Relaxed point defects in PtTi35N36 (P4/mmm)

Each is one defect in a periodic cell, named by the atoms that it adds and removes. Nearby atoms may have rearranged, and its site needn't be the most stable one. Unless it was free, the lattice is the bulk crystal's, which may come from another functional.

One N vacancy (N71Pt2Ti70), relaxed in r2SCAN:
143
Lattice="0 0 8.4695 12.7378 0 8.4695 0 12.7378 8.4695" pbc="T T T"
Pt 0 0 0.854
Ti 2.246 0 2.117
Ti 0 2.246 2.117
Pt 0 0 3.381
N 6.369 0 4.241
Ti 2.072 2.072 4.241
N 4.236 2.124 4.234
N 2.124 4.236 4.234
N 0 6.369 4.241
N 2.256 0 4.274
Ti 4.32 0 4.264
N 0 2.256 4.274
Ti 0 4.32 4.264
N 0 0 6.352
Ti 2.026 0 6.352
N 4.246 0 6.352
Ti 6.369 0 6.352
N 8.491 0 6.352
Ti 0 2.026 6.352
N 2.119 2.119 6.352
Ti 4.244 2.118 6.352
N 6.369 2.122 6.352
N 0 4.246 6.352
Ti 2.118 4.244 6.352
N 4.242 4.242 6.352
Ti 0 6.369 6.352
N 2.122 6.369 6.352
N 0 8.491 6.352
N 2.256 0 8.431
Ti 4.32 0 8.441
Ti 8.418 0 8.441
N 10.481 0 8.431
N 0 2.256 8.431
Ti 0 4.32 8.441
Ti 0 8.418 8.441
N 0 10.481 8.431
N 6.369 0 8.463
Ti 2.072 2.072 8.463
N 4.236 2.124 8.47
Ti 6.369 2.13 8.475
N 8.502 2.124 8.47
N 2.124 4.236 8.47
Ti 4.244 4.244 8.46
N 6.369 4.246 8.468
N 0 6.369 8.463
Ti 2.13 6.369 8.475
N 4.246 6.369 8.468
Ti 6.369 6.369 8.478
N 2.124 8.502 8.47
N 4.279 0 10.587
Ti 6.369 0 10.587
N 8.459 0 10.587
Ti 10.492 0 10.587
N 2.125 2.125 10.587
Ti 4.231 2.138 10.587
N 6.369 2.126 10.587
Ti 8.506 2.138 10.587
N 10.613 2.125 10.587
Ti 2.138 4.231 10.587
Ti 6.369 4.234 10.587
Ti 10.6 4.231 10.587
N 0 4.279 10.587
N 4.253 4.253 10.587
N 8.485 4.253 10.587
Ti 0 6.369 10.587
N 2.126 6.369 10.587
Ti 4.234 6.369 10.587
N 6.369 6.369 10.587
Ti 8.504 6.369 10.587
N 0 8.459 10.587
Ti 2.138 8.506 10.587
N 4.253 8.485 10.587
Ti 6.369 8.504 10.587
Ti 0 10.492 10.587
N 2.125 10.613 10.587
Ti 4.231 10.6 10.587
Ti 8.418 0 12.733
N 10.481 0 12.743
Ti 6.369 2.13 12.699
N 8.502 2.124 12.703
Ti 10.666 2.072 12.71
Ti 4.244 4.244 12.713
N 6.369 4.246 12.705
Ti 8.494 4.244 12.713
N 10.613 4.236 12.703
Ti 2.13 6.369 12.699
N 4.246 6.369 12.705
Ti 6.369 6.369 12.696
N 8.492 6.369 12.705
Ti 10.608 6.369 12.699
Ti 0 8.418 12.733
N 2.124 8.502 12.703
Ti 4.244 8.494 12.713
N 6.369 8.492 12.705
Ti 8.494 8.494 12.713
N 0 10.481 12.743
N 4.236 10.613 12.703
Ti 6.369 10.608 12.699
Ti 2.072 10.666 12.71
Ti 10.712 0 14.822
Ti 8.494 2.118 14.822
N 10.619 2.119 14.822
N 8.496 4.242 14.822
Ti 10.62 4.244 14.822
Ti 6.369 4.25 14.822
Ti 4.25 6.369 14.822
N 6.369 6.369 14.822
Ti 8.487 6.369 14.822
N 10.615 6.369 14.822
Ti 2.118 8.494 14.822
N 4.242 8.496 14.822
Ti 6.369 8.487 14.822
N 8.496 8.496 14.822
Ti 10.62 8.494 14.822
N 2.119 10.619 14.822
Ti 4.244 10.62 14.822
N 6.369 10.615 14.822
Ti 8.494 10.62 14.822
N 10.619 10.619 14.822
Ti 0 10.712 14.822
Ti 10.666 2.072 16.933
Ti 8.494 4.244 16.93
N 10.613 4.236 16.94
N 8.492 6.369 16.938
Ti 10.608 6.369 16.944
Ti 4.244 8.494 16.93
N 6.369 8.492 16.938
Ti 8.494 8.494 16.93
N 10.613 8.502 16.94
N 4.236 10.613 16.94
Ti 6.369 10.608 16.944
N 8.502 10.613 16.94
Ti 2.072 10.666 16.933
Ti 10.666 10.666 16.933
N 10.612 6.369 19.056
N 8.485 8.485 19.056
Ti 10.6 8.506 19.056
N 6.369 10.612 19.056
Ti 8.506 10.6 19.056
N 10.613 10.613 19.056
N 10.613 8.502 21.173
N 8.502 10.613 21.173
Ti 10.666 10.666 21.18
